Relaxed point defects in IrPS (P213)

Each is one defect in a periodic cell, named by the atoms that it adds and removes. Nearby atoms may have rearranged, and its site needn't be the most stable one. Unless it was free, the lattice is the bulk crystal's, which may come from another functional.

Ir in place of one P atom (Ir17P15S16, charge +4), loosely relaxed in r2SCAN:
48
Lattice="5.6674 -5.6674 -5.6674 5.6674 5.6674 -5.6674 5.6674 -5.6674 5.6674" pbc="T T T"
Ir 11.328 -2.778 -8.506
Ir 8.484 -0.004 -8.459
P 9.152 -2.159 -7.876
P 7.901 -5.015 -6.282
P 13.554 -4.984 -6.257
S 6.316 -2.181 -6.284
S 11.977 -2.176 -6.267
P 7.886 0.666 -6.279
S 6.31 3.498 -6.256
Ir 8.551 -2.841 -5.692
Ir 5.725 -5.613 -5.605
Ir 11.397 -5.626 -5.625
Ir 5.715 0.056 -5.631
P 10.752 -3.466 -5.059
S 9.141 -0.596 -5.06
S 9.152 -6.272 -5.011
S 14.84 -6.266 -5.035
P 5.049 -3.446 -5.033
P 5.087 2.206 -4.991
S 7.766 -3.503 -3.573
P 11.997 -6.296 -3.471
P 6.263 -0.584 -3.47
P 6.323 -6.281 -3.423
S 13.581 -3.438 -3.445
S 7.9 2.228 -3.425
Ir 11.326 -8.444 -2.851
Ir 5.656 -2.772 -2.853
Ir 11.339 -2.777 -2.855
Ir 2.829 -0.013 -2.776
Ir 8.464 -0.048 -2.775
Ir 8.513 -5.655 -2.747
Ir 9.054 -2.342 -2.284
P 9.17 -7.848 -2.164
S 5.06 -5.007 -2.189
S 10.765 -5.049 -2.186
P 3.455 -2.172 -2.166
S 5.062 0.659 -2.189
P 7.872 -5.048 -0.572
S 6.272 -2.177 -0.587
Ir 8.556 -8.498 -0.019
Ir 2.882 -2.851 0.004
Ir 8.573 -2.858 0.015
Ir 5.705 -5.617 0.059
S 9.149 -6.28 0.652
P 5.058 -3.458 0.654
P 6.335 -6.262 2.215
S 7.894 -3.444 2.255
S 5.064 -5.03 3.496

Ir in place of one P atom (Ir17P15S16, charge -2, atomic moments summing to 1.6 μB), loosely relaxed in r2SCAN:
48
Lattice="5.6674 -5.6674 -5.6674 5.6674 5.6674 -5.6674 5.6674 -5.6674 5.6674" pbc="T T T"
Ir 11.316 -2.765 -8.529
Ir 8.495 -0.021 -8.447
P 9.145 -2.183 -7.84
P 7.878 -5.008 -6.276
P 13.536 -5.005 -6.286
S 6.309 -2.196 -6.273
S 11.981 -2.195 -6.282
P 7.886 0.659 -6.284
S 6.303 3.468 -6.291
Ir 8.552 -2.857 -5.691
Ir 5.714 -5.622 -5.621
Ir 11.38 -5.623 -5.621
Ir 5.709 0.048 -5.624
S 9.132 -6.275 -5.027
S 14.804 -6.294 -5.036
P 5.066 -3.461 -5.02
P 10.744 -3.463 -5.021
S 9.112 -0.6 -5.014
P 5.047 2.205 -5.015
P 6.315 -6.273 -3.453
P 11.986 -6.295 -3.45
S 13.65 -3.468 -3.453
P 6.293 -0.597 -3.453
S 7.88 2.286 -3.461
S 7.885 -3.439 -3.441
Ir 5.642 -2.772 -2.865
Ir 11.47 -2.849 -2.91
Ir 11.315 -8.46 -2.843
Ir 8.473 -5.681 -2.783
Ir 2.804 -0.021 -2.765
Ir 8.378 0.121 -2.8
P 9.152 -7.83 -2.186
S 5.064 -5.021 -2.199
S 10.741 -5.015 -2.212
P 3.497 -2.186 -2.186
Ir 9.192 -2.153 -2.2
S 10.696 0.627 -2.198
S 5.041 0.659 -2.197
P 7.88 -5.013 -0.597
S 6.307 -2.207 -0.585
Ir 8.574 -8.526 -0.023
Ir 2.884 -2.841 -0.014
Ir 5.716 -5.628 0.052
Ir 8.535 -2.901 0.096
S 9.136 -6.289 0.638
P 5.05 -3.461 0.659
P 6.319 -6.316 2.212
S 7.888 -3.457 2.273

Ir in place of one P atom (Ir17P15S16, charge -4), loosely relaxed in r2SCAN:
48
Lattice="5.6674 -5.6674 -5.6674 5.6674 5.6674 -5.6674 5.6674 -5.6674 5.6674" pbc="T T T"
Ir 11.313 -2.767 -8.536
Ir 8.493 -0.021 -8.448
P 9.148 -2.176 -7.833
P 7.867 -4.999 -6.275
P 13.525 -5.007 -6.291
S 6.304 -2.19 -6.282
S 11.978 -2.193 -6.287
P 7.884 0.663 -6.287
Ir 8.544 -2.861 -5.694
Ir 5.712 -5.614 -5.617
Ir 11.375 -5.622 -5.618
Ir 5.705 0.055 -5.629
S 9.124 -6.281 -5.033
P 5.064 -3.46 -5.021
P 10.738 -3.466 -5.015
S 9.102 -0.61 -5.001
P 5.046 2.202 -5.02
P 6.325 -6.272 -3.459
P 11.991 -6.306 -3.458
S 13.662 -3.474 -3.455
P 11.996 -0.663 -3.456
P 6.292 -0.611 -3.466
S 7.886 2.301 -3.462
S 7.91 -3.387 -3.398
Ir 11.496 -2.862 -2.91
Ir 5.623 -2.77 -2.868
Ir 11.313 -8.471 -2.847
Ir 8.475 -5.669 -2.794
Ir 2.803 -0.024 -2.756
Ir 8.344 0.139 -2.798
P 9.165 -7.816 -2.175
S 5.066 -5.031 -2.203
S 10.747 -5.011 -2.223
P 3.491 -2.195 -2.179
Ir 9.243 -2.096 -2.172
S 10.667 0.603 -2.192
S 5.032 0.66 -2.196
P 7.887 -5.007 -0.601
S 6.301 -2.218 -0.585
S 11.935 -2.199 -0.648
Ir 8.563 -8.541 -0.03
Ir 2.896 -2.848 -0.008
Ir 5.731 -5.629 0.054
Ir 8.556 -2.904 0.106
S 9.14 -6.296 0.637
S 9.146 -0.648 0.61
P 5.048 -3.476 0.672
S 7.891 -3.456 2.271

Ir in place of one P atom (Ir17P15S16, charge +3, atomic moments summing to 0.9 μB), loosely relaxed in r2SCAN:
48
Lattice="5.6674 -5.6674 -5.6674 5.6674 5.6674 -5.6674 5.6674 -5.6674 5.6674" pbc="T T T"
Ir 11.322 -2.781 -8.508
Ir 8.484 -0.005 -8.456
P 9.152 -2.165 -7.871
P 7.895 -5.014 -6.277
P 13.548 -4.982 -6.256
S 6.313 -2.181 -6.28
S 11.981 -2.177 -6.272
P 7.884 0.664 -6.281
S 6.316 3.494 -6.253
Ir 8.553 -2.839 -5.689
Ir 5.72 -5.614 -5.607
Ir 11.391 -5.623 -5.624
Ir 5.716 0.057 -5.631
P 10.749 -3.46 -5.055
S 9.14 -0.597 -5.06
S 9.149 -6.278 -5.014
S 14.829 -6.265 -5.03
P 5.054 -3.446 -5.03
P 5.082 2.208 -5.001
P 11.99 -6.292 -3.463
S 7.789 -3.524 -3.532
P 6.27 -0.586 -3.471
P 6.315 -6.286 -3.431
S 13.584 -3.438 -3.446
S 7.896 2.228 -3.43
Ir 11.323 -8.448 -2.851
Ir 5.65 -2.764 -2.859
Ir 11.358 -2.775 -2.874
Ir 8.498 -5.679 -2.764
Ir 2.827 -0.014 -2.774
Ir 8.464 -0.024 -2.776
Ir 9.067 -2.319 -2.271
P 9.167 -7.849 -2.166
S 5.063 -5.008 -2.191
S 10.756 -5.04 -2.192
P 3.464 -2.174 -2.168
S 5.062 0.657 -2.19
P 7.878 -5.042 -0.577
S 6.286 -2.179 -0.588
Ir 8.559 -8.505 -0.018
Ir 2.89 -2.853 -0.004
Ir 8.56 -2.853 0.038
Ir 5.708 -5.615 0.055
S 9.147 -6.28 0.649
P 5.057 -3.456 0.654
P 6.337 -6.264 2.211
S 7.892 -3.445 2.257
S 5.068 -5.026 3.491

Ir in place of one P atom (Ir17P15S16, charge +1, atomic moments summing to 0.9 μB), loosely relaxed in r2SCAN:
48
Lattice="5.6674 -5.6674 -5.6674 5.6674 5.6674 -5.6674 5.6674 -5.6674 5.6674" pbc="T T T"
Ir 11.318 -2.776 -8.517
Ir 8.486 -0.014 -8.447
P 9.15 -2.176 -7.853
P 7.891 -5.012 -6.276
P 13.548 -4.997 -6.276
S 6.309 -2.187 -6.274
S 11.984 -2.183 -6.282
P 7.884 0.661 -6.282
S 6.312 3.484 -6.26
Ir 8.555 -2.84 -5.685
Ir 5.719 -5.62 -5.618
Ir 11.387 -5.621 -5.622
Ir 5.715 0.052 -5.626
S 9.142 -6.277 -5.019
S 14.811 -6.268 -5.022
P 5.058 -3.453 -5.027
P 10.75 -3.457 -5.047
S 9.135 -0.594 -5.039
P 5.063 2.205 -5.007
P 11.985 -6.29 -3.453
S 7.842 -3.497 -3.481
P 6.29 -0.592 -3.462
P 6.308 -6.281 -3.445
S 13.599 -3.448 -3.448
S 7.888 2.245 -3.438
Ir 5.643 -2.767 -2.859
Ir 11.403 -2.79 -2.903
Ir 11.317 -8.451 -2.849
Ir 8.478 -5.687 -2.775
Ir 2.822 -0.018 -2.773
Ir 8.439 0.044 -2.802
P 9.159 -7.846 -2.175
S 5.06 -5.012 -2.195
S 10.748 -5.029 -2.201
Ir 9.111 -2.278 -2.23
P 3.477 -2.179 -2.175
S 5.06 0.656 -2.193
P 7.878 -5.034 -0.585
S 6.296 -2.186 -0.59
Ir 8.563 -8.514 -0.015
Ir 5.713 -5.618 0.047
Ir 2.886 -2.847 -0.006
Ir 8.533 -2.875 0.071
S 9.145 -6.283 0.644
P 5.052 -3.457 0.652
P 6.334 -6.274 2.204
S 7.892 -3.451 2.267
S 5.065 -5.03 3.471

Ir in place of one P atom (Ir17P15S16, charge -1, atomic moments summing to 0.8 μB), loosely relaxed in r2SCAN:
48
Lattice="5.6674 -5.6674 -5.6674 5.6674 5.6674 -5.6674 5.6674 -5.6674 5.6674" pbc="T T T"
Ir 11.319 -2.77 -8.523
Ir 8.491 -0.015 -8.451
P 9.145 -2.182 -7.844
P 7.884 -5.008 -6.278
P 13.549 -5.009 -6.29
S 6.306 -2.196 -6.271
S 11.981 -2.19 -6.282
P 7.887 0.659 -6.286
S 6.306 3.475 -6.276
Ir 8.552 -2.849 -5.69
Ir 5.717 -5.621 -5.62
Ir 11.387 -5.619 -5.621
Ir 5.716 0.049 -5.623
S 9.135 -6.273 -5.024
S 14.808 -6.289 -5.036
P 5.06 -3.459 -5.024
P 10.746 -3.456 -5.024
S 9.128 -0.601 -5.031
P 5.055 2.203 -5.01
P 6.313 -6.274 -3.45
P 11.984 -6.289 -3.45
S 7.838 -3.454 -3.466
S 13.622 -3.459 -3.453
P 6.293 -0.599 -3.458
S 7.883 2.26 -3.448
Ir 5.626 -2.777 -2.863
Ir 11.451 -2.812 -2.901
Ir 11.314 -8.454 -2.844
Ir 8.475 -5.676 -2.778
Ir 2.813 -0.015 -2.769
Ir 8.417 0.076 -2.817
P 9.152 -7.832 -2.184
S 5.058 -5.015 -2.198
S 10.744 -5.013 -2.207
P 3.484 -2.179 -2.178
Ir 9.158 -2.211 -2.199
S 5.053 0.655 -2.196
P 7.883 -5.021 -0.591
S 6.309 -2.201 -0.59
Ir 8.568 -8.521 -0.021
Ir 2.884 -2.846 -0.007
Ir 5.716 -5.619 0.05
Ir 8.536 -2.91 0.099
S 9.139 -6.291 0.641
P 5.052 -3.455 0.655
P 6.325 -6.294 2.211
S 7.89 -3.453 2.275
S 5.052 -5.031 3.465

Ir in place of one P atom (Ir17P15S16, charge -3, atomic moments summing to 0.8 μB), loosely relaxed in r2SCAN:
48
Lattice="5.6674 -5.6674 -5.6674 5.6674 5.6674 -5.6674 5.6674 -5.6674 5.6674" pbc="T T T"
Ir 11.313 -2.767 -8.534
Ir 8.495 -0.021 -8.45
P 9.151 -2.177 -7.833
P 7.873 -5.008 -6.278
P 13.529 -5.002 -6.286
S 6.311 -2.192 -6.28
S 11.98 -2.193 -6.281
P 7.888 0.656 -6.284
S 6.303 3.464 -6.296
Ir 8.546 -2.866 -5.69
Ir 5.716 -5.623 -5.619
Ir 11.377 -5.625 -5.617
Ir 5.707 0.048 -5.627
S 9.13 -6.279 -5.028
P 5.063 -3.465 -5.023
P 10.739 -3.467 -5.014
S 9.106 -0.604 -4.997
P 5.049 2.2 -5.015
P 6.316 -6.274 -3.454
P 11.99 -6.3 -3.451
S 13.657 -3.467 -3.454
P 11.993 -0.661 -3.456
P 6.294 -0.6 -3.455
S 7.88 2.302 -3.461
S 7.896 -3.424 -3.426
Ir 11.479 -2.864 -2.903
Ir 5.635 -2.767 -2.874
Ir 11.315 -8.464 -2.846
Ir 8.474 -5.676 -2.79
Ir 2.801 -0.025 -2.762
Ir 8.353 0.152 -2.793
P 9.16 -7.821 -2.177
S 5.067 -5.03 -2.198
S 10.742 -5.015 -2.215
P 3.497 -2.192 -2.187
Ir 9.199 -2.118 -2.213
S 10.677 0.621 -2.195
S 5.032 0.661 -2.193
P 7.885 -5.01 -0.601
S 6.304 -2.211 -0.585
Ir 8.568 -8.535 -0.025
Ir 2.883 -2.841 -0.011
Ir 5.726 -5.632 0.052
Ir 8.552 -2.898 0.09
S 9.143 -6.293 0.635
S 9.135 -0.634 0.626
P 5.052 -3.469 0.661
S 7.892 -3.453 2.268

Ir in place of one P atom (Ir17P15S16, charge -5, atomic moments summing to 0.7 μB), loosely relaxed in r2SCAN:
48
Lattice="5.6674 -5.6674 -5.6674 5.6674 5.6674 -5.6674 5.6674 -5.6674 5.6674" pbc="T T T"
Ir 11.311 -2.763 -8.533
Ir 8.49 -0.025 -8.452
P 9.15 -2.173 -7.825
P 7.868 -4.999 -6.277
P 13.526 -5.003 -6.299
S 6.307 -2.181 -6.285
S 11.982 -2.188 -6.287
P 7.879 0.666 -6.292
Ir 8.546 -2.87 -5.687
Ir 5.71 -5.612 -5.627
Ir 11.377 -5.621 -5.628
Ir 5.699 0.063 -5.63
S 9.125 -6.28 -5.033
P 5.064 -3.461 -5.024
P 10.738 -3.472 -5.013
S 9.11 -0.633 -4.98
P 5.044 2.206 -5.018
P 6.323 -6.271 -3.467
P 11.987 -6.305 -3.461
S 13.672 -3.483 -3.455
P 11.99 -0.672 -3.465
P 6.301 -0.617 -3.473
S 7.88 2.304 -3.464
S 7.924 -3.382 -3.387
Ir 11.52 -2.868 -2.924
Ir 5.629 -2.772 -2.869
Ir 11.303 -8.468 -2.848
Ir 8.465 -5.672 -2.789
Ir 2.796 -0.03 -2.754
Ir 8.344 0.143 -2.794
P 9.17 -7.801 -2.164
S 5.059 -5.033 -2.201
S 10.745 -5.004 -2.217
P 3.496 -2.197 -2.179
Ir 9.267 -2.095 -2.171
S 10.657 0.612 -2.199
S 5.025 0.662 -2.201
S 11.939 -2.205 -0.659
P 7.882 -5.001 -0.601
S 6.304 -2.221 -0.587
Ir 8.56 -8.542 -0.03
Ir 5.722 -5.622 0.049
Ir 2.896 -2.844 -0.01
Ir 8.545 -2.906 0.126
S 9.142 -6.3 0.64
S 9.144 -0.657 0.601
P 5.044 -3.476 0.673
S 7.881 -3.461 2.295

Ir in place of one S atom (Ir17P16S15, charge +1), loosely relaxed in r2SCAN:
48
Lattice="5.6674 -5.6674 -5.6674 5.6674 5.6674 -5.6674 5.6674 -5.6674 5.6674" pbc="T T T"
P 11.962 -0.629 -9.145
P 9.149 -2.182 -7.92
S 10.688 0.619 -7.873
P 13.539 -5.03 -6.303
S 11.963 -2.206 -6.298
P 7.872 0.636 -6.306
S 6.293 3.458 -6.292
Ir 8.562 -2.882 -5.754
Ir 14.203 -2.876 -5.701
Ir 8.526 2.797 -5.693
Ir 5.707 -5.635 -5.647
Ir 11.37 -5.646 -5.643
Ir 5.707 0.022 -5.643
P 10.722 -3.484 -5.055
S 9.136 -0.621 -5.075
P 5.051 2.188 -5.041
P 11.961 -6.307 -3.475
Ir 7.91 -3.386 -3.45
S 13.55 -3.449 -3.451
P 6.29 -0.634 -3.473
P 11.964 -0.643 -3.471
S 7.87 2.205 -3.471
Ir 5.594 -2.822 -2.853
Ir 11.308 -2.815 -2.874
Ir 5.641 2.873 -2.884
Ir 8.47 -5.694 -2.799
Ir 14.131 -5.694 -2.814
Ir 8.469 -0.015 -2.8
P 9.137 -7.889 -2.205
S 10.727 -5.055 -2.209
P 3.426 -2.182 -2.186
P 9.151 -2.139 -2.173
S 5.05 0.631 -2.221
S 11.953 -7.874 -0.635
P 7.875 -5.047 -0.61
S 6.278 -2.214 -0.614
P 2.204 0.621 -0.648
Ir 5.702 -5.639 0.025
Ir 8.552 -2.89 -0.027
P 10.708 -9.146 0.618
S 9.134 -6.308 0.616
P 5.035 -3.476 0.631
S 3.459 -0.643 0.616
S 9.129 -0.634 0.613
S 7.89 -3.448 2.208
Ir 5.637 -2.804 2.795
Ir 8.464 -5.699 2.862
S 5.052 -5.038 3.445

Ir in place of one S atom (Ir17P16S15, charge +3), loosely relaxed in r2SCAN:
48
Lattice="5.6674 -5.6674 -5.6674 5.6674 5.6674 -5.6674 5.6674 -5.6674 5.6674" pbc="T T T"
P 11.961 -0.629 -9.153
P 9.156 -2.177 -7.926
S 10.695 0.625 -7.881
S 11.957 -2.207 -6.297
P 7.869 0.638 -6.31
S 6.303 3.455 -6.285
Ir 5.694 -5.647 -5.654
Ir 8.508 -2.867 -5.722
Ir 14.202 -2.873 -5.714
Ir 5.701 0.021 -5.653
Ir 8.531 2.789 -5.681
Ir 11.357 -5.641 -5.645
P 10.738 -3.481 -5.052
S 9.137 -0.618 -5.086
P 5.047 2.188 -5.035
P 11.966 -6.313 -3.486
S 13.569 -3.453 -3.454
P 6.254 -0.61 -3.495
S 7.867 2.177 -3.472
Ir 7.931 -3.339 -3.419
Ir 5.622 -2.821 -2.884
Ir 11.326 -2.802 -2.876
Ir 5.644 2.857 -2.878
Ir 14.133 -5.694 -2.812
Ir 8.477 -5.632 -2.806
Ir 8.441 -0.065 -2.837
Ir 2.801 -0.033 -2.796
P 9.132 -7.901 -2.212
S 10.745 -5.061 -2.21
P 3.422 -2.182 -2.177
S 5.039 0.637 -2.207
S 10.705 0.619 -2.235
P 9.238 -2.184 -2.101
S 11.946 -7.869 -0.657
P 7.872 -5.036 -0.587
S 6.271 -2.206 -0.613
P 2.183 0.619 -0.634
P 7.862 0.628 -0.647
Ir 5.706 -5.643 0.016
Ir 8.549 -2.874 -0.011
P 10.704 -9.157 0.6
S 9.13 -6.308 0.612
P 5.042 -3.481 0.623
S 3.455 -0.642 0.622
S 9.12 -0.628 0.617
P 6.307 -6.306 2.19
S 7.89 -3.452 2.227
Ir 5.634 -2.808 2.788

Ir in place of one S atom (Ir17P16S15, charge +5), loosely relaxed in r2SCAN:
48
Lattice="5.6674 -5.6674 -5.6674 5.6674 5.6674 -5.6674 5.6674 -5.6674 5.6674" pbc="T T T"
P 11.956 -0.636 -9.159
P 9.15 -2.177 -7.926
S 10.701 0.629 -7.879
S 11.953 -2.206 -6.293
P 7.868 0.632 -6.32
S 6.322 3.443 -6.289
Ir 5.69 -5.654 -5.658
Ir 8.494 -2.864 -5.686
Ir 14.2 -2.873 -5.718
Ir 8.532 2.792 -5.688
Ir 11.354 -5.645 -5.649
Ir 5.704 0.02 -5.649
P 10.746 -3.495 -5.081
S 9.145 -0.607 -5.099
P 11.967 -6.316 -3.482
S 13.565 -3.449 -3.46
P 6.231 -0.615 -3.494
P 11.97 -0.637 -3.483
S 7.866 2.168 -3.475
Ir 7.957 -3.307 -3.383
Ir 5.643 -2.832 -2.872
Ir 11.294 -2.798 -2.866
Ir 8.434 -0.097 -2.851
Ir 5.65 2.849 -2.879
Ir 14.139 -5.693 -2.823
Ir 8.48 -5.614 -2.813
Ir 2.803 -0.028 -2.796
P 9.134 -7.908 -2.215
S 10.755 -5.07 -2.205
P 3.423 -2.18 -2.191
S 5.031 0.634 -2.207
P 9.282 -2.125 -2.063
S 11.947 -7.87 -0.655
P 7.862 -5.057 -0.577
S 6.266 -2.199 -0.599
P 2.18 0.618 -0.631
P 7.852 0.628 -0.646
Ir 5.702 -5.65 0.009
Ir 8.548 -2.861 -0.045
P 10.692 -9.154 0.607
S 9.129 -6.308 0.617
P 5.045 -3.487 0.62
P 10.703 -3.48 0.626
S 3.464 -0.649 0.624
S 9.112 -0.632 0.624
S 7.887 -3.448 2.228
Ir 5.633 -2.809 2.784
S 5.043 -5.041 3.425

Ir in place of one S atom (Ir17P16S15, charge -3), loosely relaxed in r2SCAN:
48
Lattice="5.6674 -5.6674 -5.6674 5.6674 5.6674 -5.6674 5.6674 -5.6674 5.6674" pbc="T T T"
P 9.128 -2.189 -7.972
S 10.685 0.625 -7.89
P 7.886 -5.005 -6.322
S 11.947 -2.233 -6.301
P 7.865 0.623 -6.316
Ir 8.614 -2.824 -5.857
Ir 14.201 -2.901 -5.702
Ir 8.503 2.791 -5.705
Ir 11.363 -5.664 -5.637
Ir 5.718 -5.619 -5.631
Ir 5.701 0.003 -5.639
S 9.122 -0.645 -5.082
P 5.039 -3.472 -5.005
P 10.596 -3.528 -4.97
Ir 7.872 -3.477 -3.564
P 6.316 -6.288 -3.454
P 11.942 -6.324 -3.471
S 13.514 -3.469 -3.455
P 6.278 -0.672 -3.451
P 11.946 -0.644 -3.483
S 7.87 2.19 -3.456
Ir 11.307 -2.771 -2.889
Ir 5.639 2.882 -2.906
Ir 14.122 -5.705 -2.84
Ir 5.535 -2.803 -2.818
Ir 8.457 -0.051 -2.803
Ir 8.47 -5.789 -2.743
P 9.102 -2.252 -2.273
P 9.134 -7.905 -2.184
S 10.693 -5.071 -2.181
P 3.402 -2.18 -2.191
S 5.032 0.645 -2.21
S 10.701 0.621 -2.217
P 7.856 -5.048 -0.666
S 11.954 -7.881 -0.633
S 6.274 -2.224 -0.628
S 11.945 -2.21 -0.63
P 7.86 0.619 -0.642
Ir 8.535 -2.899 -0.064
Ir 5.685 -5.637 0.016
S 9.103 -6.314 0.617
P 5.018 -3.481 0.627
P 10.7 -3.486 0.618
S 3.45 -0.647 0.603
S 9.13 -0.645 0.599
S 7.884 -3.47 2.164
Ir 8.415 -5.703 2.85
Ir 5.613 -2.826 2.794

Ir in place of one S atom (Ir17P16S15, charge +2, atomic moments summing to 1 μB), loosely relaxed in r2SCAN:
48
Lattice="5.6674 -5.6674 -5.6674 5.6674 5.6674 -5.6674 5.6674 -5.6674 5.6674" pbc="T T T"
P 11.956 -0.632 -9.153
P 9.151 -2.183 -7.916
S 10.691 0.623 -7.879
P 13.534 -5.03 -6.303
S 11.961 -2.208 -6.299
P 7.869 0.634 -6.307
S 6.298 3.454 -6.291
Ir 5.699 -5.644 -5.654
Ir 8.533 -2.879 -5.729
Ir 14.202 -2.874 -5.703
Ir 8.531 2.792 -5.69
Ir 11.363 -5.647 -5.647
Ir 5.701 0.019 -5.648
P 10.729 -3.486 -5.058
S 9.134 -0.617 -5.076
P 5.05 2.185 -5.039
P 11.963 -6.308 -3.481
S 13.557 -3.452 -3.452
P 6.282 -0.617 -3.482
P 11.967 -0.64 -3.475
S 7.865 2.197 -3.474
Ir 7.93 -3.373 -3.42
Ir 5.62 -2.821 -2.872
Ir 11.312 -2.811 -2.877
Ir 5.641 2.868 -2.883
Ir 8.467 -5.67 -2.814
Ir 14.131 -5.695 -2.81
Ir 2.8 -0.035 -2.8
Ir 8.459 -0.02 -2.809
P 9.136 -7.892 -2.206
S 10.735 -5.057 -2.211
P 3.429 -2.187 -2.185
S 5.045 0.634 -2.217
P 9.195 -2.126 -2.138
S 11.947 -7.873 -0.644
P 7.871 -5.045 -0.598
S 6.276 -2.213 -0.613
P 2.194 0.618 -0.642
Ir 5.7 -5.644 0.018
Ir 8.55 -2.886 -0.023
P 10.705 -9.154 0.606
S 9.13 -6.308 0.615
P 5.039 -3.481 0.628
S 3.458 -0.649 0.614
S 9.123 -0.633 0.616
S 7.891 -3.45 2.217
Ir 5.636 -2.801 2.79
S 5.049 -5.037 3.438

Ir in place of one S atom (Ir17P16S15, charge +4, atomic moments summing to 0.9 μB), loosely relaxed in r2SCAN:
48
Lattice="5.6674 -5.6674 -5.6674 5.6674 5.6674 -5.6674 5.6674 -5.6674 5.6674" pbc="T T T"
P 11.96 -0.631 -9.157
P 9.153 -2.175 -7.927
S 10.699 0.629 -7.88
S 11.955 -2.207 -6.295
P 7.868 0.635 -6.315
S 6.312 3.449 -6.286
Ir 5.692 -5.651 -5.657
Ir 8.504 -2.865 -5.707
Ir 14.2 -2.873 -5.716
Ir 5.702 0.02 -5.65
Ir 8.531 2.79 -5.684
Ir 11.355 -5.644 -5.647
P 10.741 -3.487 -5.066
S 9.142 -0.612 -5.094
P 5.041 2.187 -5.038
P 11.967 -6.314 -3.483
S 13.566 -3.45 -3.457
P 6.24 -0.612 -3.494
S 7.867 2.171 -3.472
Ir 7.942 -3.323 -3.402
Ir 5.63 -2.826 -2.878
Ir 11.311 -2.799 -2.871
Ir 5.647 2.854 -2.879
Ir 14.137 -5.692 -2.818
Ir 8.48 -5.623 -2.808
Ir 8.437 -0.085 -2.845
Ir 2.803 -0.029 -2.796
P 9.134 -7.907 -2.213
S 10.751 -5.065 -2.207
P 3.421 -2.179 -2.184
S 5.035 0.637 -2.206
S 10.707 0.622 -2.24
P 9.26 -2.16 -2.081
S 11.947 -7.871 -0.656
P 7.868 -5.047 -0.582
S 6.269 -2.202 -0.606
P 2.181 0.619 -0.632
P 7.857 0.627 -0.646
Ir 5.705 -5.646 0.012
Ir 8.548 -2.867 -0.026
P 10.698 -9.157 0.602
S 9.129 -6.309 0.615
P 5.044 -3.484 0.622
S 3.46 -0.645 0.623
S 9.116 -0.63 0.62
P 6.305 -6.304 2.187
S 7.888 -3.45 2.227
Ir 5.634 -2.808 2.785

Ir in place of one S atom (Ir17P16S15, charge -2, atomic moments summing to 0.8 μB), loosely relaxed in r2SCAN:
48
Lattice="5.6674 -5.6674 -5.6674 5.6674 5.6674 -5.6674 5.6674 -5.6674 5.6674" pbc="T T T"
P 9.144 -2.182 -7.946
P 7.895 -5.002 -6.305
S 6.299 -2.204 -6.296
S 11.966 -2.215 -6.296
P 7.879 0.635 -6.307
Ir 8.614 -2.829 -5.815
Ir 14.216 -2.888 -5.697
Ir 8.52 2.801 -5.695
Ir 5.726 -5.614 -5.626
Ir 11.374 -5.643 -5.635
Ir 5.71 0.021 -5.639
S 9.134 -0.631 -5.067
P 5.05 -3.46 -5.01
P 10.677 -3.482 -5.02
P 6.325 -6.282 -3.452
P 11.962 -6.311 -3.468
Ir 7.875 -3.455 -3.506
S 13.533 -3.459 -3.451
P 6.292 -0.655 -3.457
P 11.962 -0.635 -3.473
S 7.879 2.196 -3.456
Ir 11.313 -2.78 -2.879
Ir 5.648 2.884 -2.897
Ir 8.491 -5.775 -2.751
Ir 14.137 -5.695 -2.825
Ir 5.548 -2.776 -2.822
Ir 8.468 -0.037 -2.796
P 9.148 -7.904 -2.185
S 10.717 -5.059 -2.197
S 5.032 -5.031 -2.213
P 3.414 -2.176 -2.187
P 9.121 -2.227 -2.241
S 5.046 0.647 -2.217
P 7.875 -5.036 -0.652
S 6.281 -2.208 -0.619
S 11.96 -2.198 -0.626
P 7.877 0.631 -0.635
Ir 5.7 -5.63 0.024
Ir 8.549 -2.883 -0.046
S 9.121 -6.302 0.625
P 5.032 -3.47 0.633
P 10.712 -3.473 0.621
S 3.462 -0.633 0.617
S 9.139 -0.633 0.611
S 7.894 -3.455 2.183
Ir 5.633 -2.814 2.8
Ir 8.438 -5.694 2.867
S 5.048 -5.04 3.456

Ir in place of one S atom (Ir17P16S15, charge -4, atomic moments summing to 0.7 μB), loosely relaxed in r2SCAN:
48
Lattice="5.6674 -5.6674 -5.6674 5.6674 5.6674 -5.6674 5.6674 -5.6674 5.6674" pbc="T T T"
P 9.135 -2.187 -7.962
S 10.686 0.635 -7.896
P 7.886 -4.998 -6.325
S 11.94 -2.23 -6.301
P 7.87 0.622 -6.313
Ir 8.609 -2.825 -5.855
Ir 14.199 -2.902 -5.704
Ir 8.498 2.8 -5.699
Ir 11.364 -5.66 -5.637
Ir 5.723 -5.616 -5.632
Ir 5.705 0.004 -5.642
S 9.143 -0.652 -5.092
P 5.034 -3.469 -5.001
P 10.571 -3.538 -4.956
Ir 7.851 -3.476 -3.552
P 6.331 -6.284 -3.458
P 11.943 -6.326 -3.473
P 6.315 -0.708 -3.469
P 11.947 -0.646 -3.487
S 7.87 2.182 -3.454
S 13.505 -3.465 -3.45
Ir 11.303 -2.772 -2.89
Ir 5.641 2.886 -2.905
Ir 8.488 -5.806 -2.754
Ir 14.12 -5.706 -2.837
Ir 5.504 -2.781 -2.813
Ir 8.455 -0.046 -2.78
P 9.091 -2.247 -2.274
P 9.139 -7.91 -2.179
S 10.696 -5.067 -2.179
P 3.387 -2.181 -2.186
S 5.034 0.642 -2.215
S 10.698 0.621 -2.222
P 7.87 -5.051 -0.679
S 11.944 -7.88 -0.642
S 6.272 -2.218 -0.632
S 11.94 -2.206 -0.629
P 7.857 0.625 -0.64
Ir 8.533 -2.899 -0.063
Ir 5.696 -5.63 0.003
S 9.114 -6.322 0.621
P 5.017 -3.481 0.625
P 10.699 -3.489 0.623
S 3.449 -0.645 0.602
S 9.13 -0.645 0.606
S 7.887 -3.471 2.164
Ir 8.413 -5.702 2.85
Ir 5.616 -2.83 2.791
